Relaxed structures from a DFT study of the aqueous cleavage of the Si-C bond of SiF3-CH3 (a cluster model of a low-k organosilicate) by NH2O⁻; 3 further explicit waters

They can include metastable forms and fragments. Learned potentials proposed many of the starting structures.

The reactants' complex (1 C, 3 F, 11 H, 1 N, 4 O and 1 Si atoms, charge -1, singlet), relaxed in B3LYP-D4 in a continuum of water:
21
pbc="F F F"
F -0.655 0.731 1.477
Si -1.746 1.386 0.508
F -3.045 1.555 1.427
F -1.238 2.877 0.236
C -2.081 0.432 -0.998
O 1.707 -1.559 0.106
N 1.164 -1.238 -1.182
O 2.435 0.584 1.315
O 1.482 1.47 -1.28
O -0.251 -2.413 1.555
H -2.932 0.878 -1.537
H -2.331 -0.607 -0.735
H -1.2 0.434 -1.654
H 1.639 -1.835 -1.868
H 0.187 -1.556 -1.193
H 2.132 -0.275 0.827
H 1.68 0.825 1.871
H 1.875 1.513 -0.387
H 1.318 0.478 -1.367
H 0.533 -2.073 0.991
H -0.673 -1.608 1.889

The products' complex (1 C, 3 F, 11 H, 1 N, 4 O and 1 Si atoms, charge -1, singlet), relaxed in B3LYP-D4 in a continuum of water:
21
pbc="F F F"
F -1.145 2.347 0.261
Si -1.864 0.881 0.707
F -2.546 -0.625 1.109
F -2.488 0.741 -0.807
C 0.538 -0.145 -2.44
O -0.363 0.159 1.033
N 0.903 0.809 0.941
O 0.274 -2.538 0.874
O 2.732 -1.171 0.306
O -2.76 1.678 1.864
H 1.612 -0.362 -2.532
H 0.403 0.881 -2.069
H 0.056 -0.247 -3.423
H 1.038 1.298 1.832
H 0.818 1.543 0.232
H -0.124 -1.645 0.963
H -3.344 1.097 2.373
H 2.116 -0.409 0.519
H 0.083 -0.849 -1.73
H 1.2 -2.318 0.644
H 2.86 -1.122 -0.654

An intermediate (1 C, 3 F, 11 H, 1 N, 4 O and 1 Si atoms, charge -1, singlet), relaxed in B3LYP-D4 in a continuum of water:
21
pbc="F F F"
F -2.72 -0.141 -1.072
Si -1.192 -0.45 -0.516
F -0.614 0.167 -2.078
F -1.925 -0.967 0.981
C -0.422 -2.121 -0.837
O 0.935 2.269 -2.562
N 1.042 2.6 -1.177
O 1.299 0.291 2.388
O -0.445 -1.785 3.152
O -0.402 0.769 0.301
H -0.263 -2.692 0.088
H -1.097 -2.711 -1.481
H 0.535 -2.027 -1.371
H 0.361 1.47 -2.554
H 2.044 2.613 -0.964
H 0.717 3.568 -1.09
H 2.118 -0.038 1.989
H -1.047 -1.59 2.405
H 0.265 -1.119 3.022
H 0.696 0.466 1.621
H 0.117 1.429 -0.244

An intermediate (1 C, 3 F, 11 H, 1 N, 4 O and 1 Si atoms, charge -1, singlet), relaxed in B3LYP-D4 in a continuum of water:
21
pbc="F F F"
F 2.145 0.818 2.127
Si 1.09 0.817 0.751
F 1.706 2.37 0.235
F 0.588 -0.84 1.152
C -0.35 1.618 1.729
O -0.089 0.764 -0.739
N 0.316 0.021 -1.849
O -1.852 -1.794 0.808
O -1.636 -2.015 -1.908
O 2.343 0.041 -0.246
H 0.036 2.393 2.413
H -0.894 0.883 2.345
H -1.091 2.106 1.075
H -0.325 -0.796 -1.986
H 0.307 0.606 -2.695
H 1.297 -0.289 -1.651
H -0.966 -1.386 0.973
H -1.34 -2.916 -2.108
H -1.776 -2 -0.926
H -2.492 -1.103 1.038
H 2.985 0.701 -0.539

A reactant or product on its own (3 F, 2 H, 1 N, 1 O and 1 Si atoms, singlet), relaxed in B3LYP-D4 in a continuum of water:
8
pbc="F F F"
N 0.508 0.979 0.932
O 0.378 0.624 -0.482
Si -0.415 -0.782 -0.571
F -1.878 -0.719 0.029
F 0.33 -1.971 0.16
F -0.533 -1.149 -2.105
H 1.518 1.105 1.054
H 0.091 1.914 0.984
